Relaxed structures from a DFT study of the etch step SF4(g) → F (on 1 Ga) + SF3 (on 1 Ga and 1 N) (SF4 breaking its S-F bond) on bare GaN(10-10)

They can include metastable forms, forms that only their symmetry keeps from distorting, and reference structures, such as a clean host or a free molecule. Many lattices were held, and may come from another functional. Learned potentials proposed many of the starting structures, and made any amorphous part.

A slab (4 F, 48 Ga, 48 N and 1 S atoms), relaxed in r2SCAN+rVV10 with the first 48 atoms held:
101
Lattice="10.8451 0 0 -4.9375 9.0948 0 0 0 27.5" pbc="T T F"
N 8.517 0.959 6
N 0.464 2.475 6
N 3.256 3.991 6
N 6.048 5.507 6
N -2.005 7.022 6
N 0.787 8.538 6
Ga 1.319 0.9 6.248
Ga 4.111 2.416 6.248
Ga 6.903 3.932 6.249
Ga -1.15 5.448 6.248
Ga 1.642 6.963 6.248
Ga 4.434 8.479 6.248
Ga 6.825 0.746 6.797
Ga -1.228 2.262 6.797
Ga 1.564 3.777 6.797
Ga 4.356 5.293 6.797
Ga -3.697 6.809 6.797
Ga -0.904 8.325 6.797
N 3.105 0.939 6.881
N 5.897 2.455 6.882
N -2.155 3.97 6.882
N 0.637 5.486 6.881
N 3.429 7.002 6.881
N -4.624 8.518 6.881
N 7.118 0.207 8.729
N -0.935 1.723 8.729
N 1.857 3.238 8.729
N 4.649 4.754 8.729
N -3.404 6.27 8.729
N -0.612 7.786 8.729
Ga -0.011 0.02 8.779
Ga 2.781 1.536 8.779
Ga 5.574 3.052 8.779
Ga -2.48 4.567 8.779
Ga 0.313 6.083 8.779
Ga 3.105 7.599 8.779
N 1.699 0.199 9.649
Ga 8.215 1.515 9.622
N 4.491 1.715 9.649
Ga 0.163 3.03 9.622
N 7.283 3.232 9.65
Ga 2.955 4.546 9.622
N -0.77 4.747 9.649
Ga 5.747 6.062 9.622
N 2.023 6.262 9.649
Ga -2.306 7.577 9.622
N 4.815 7.778 9.649
Ga 0.486 9.093 9.622
Ga 1.398 0.755 11.508
N 8.51 0.96 11.487
Ga 4.188 2.283 11.497
N 0.466 2.47 11.479
Ga 6.979 3.785 11.514
N 3.257 3.993 11.48
Ga -1.076 5.307 11.509
N 6.048 5.502 11.483
Ga 1.721 6.823 11.51
N -2.005 7.026 11.481
Ga 4.513 8.341 11.514
N 0.791 8.537 11.475
Ga 1.541 3.822 12.348
Ga 6.804 0.755 12.382
N 3.114 0.963 12.407
Ga 9.599 2.291 12.357
N 5.869 2.466 12.424
N 8.673 3.995 12.404
Ga 4.333 5.336 12.358
N 0.617 5.519 12.4
Ga -3.712 6.84 12.358
N 3.414 7.038 12.407
Ga -0.899 8.34 12.37
N -4.632 8.547 12.411
N 1.867 3.207 14.218
N 4.664 4.729 14.239
N -0.601 7.776 14.234
N 7.106 0.191 14.258
Ga 2.746 1.489 14.258
N -0.92 1.695 14.254
Ga 5.625 3.056 14.299
Ga -2.458 4.54 14.337
Ga 0.333 6.057 14.342
N -3.392 6.247 14.256
Ga 3.115 7.568 14.349
Ga -4.93 9.084 14.348
Ga 8.138 1.645 14.898
Ga 0.085 3.177 14.885
Ga 2.882 4.667 14.925
Ga 5.664 6.208 14.893
Ga -2.371 7.714 14.899
N 7.288 3.232 15.137
N -0.77 4.751 15.134
N 2.026 6.253 15.127
N 4.813 7.786 15.142
Ga 0.481 9.069 15.137
N 1.711 0.208 15.154
N 4.471 1.743 15.226
F 3.428 3.409 16.686
F 0.529 8.742 16.9
S 4.071 1.861 16.954
F 5.535 2.309 17.289
F 3.719 2.238 18.581
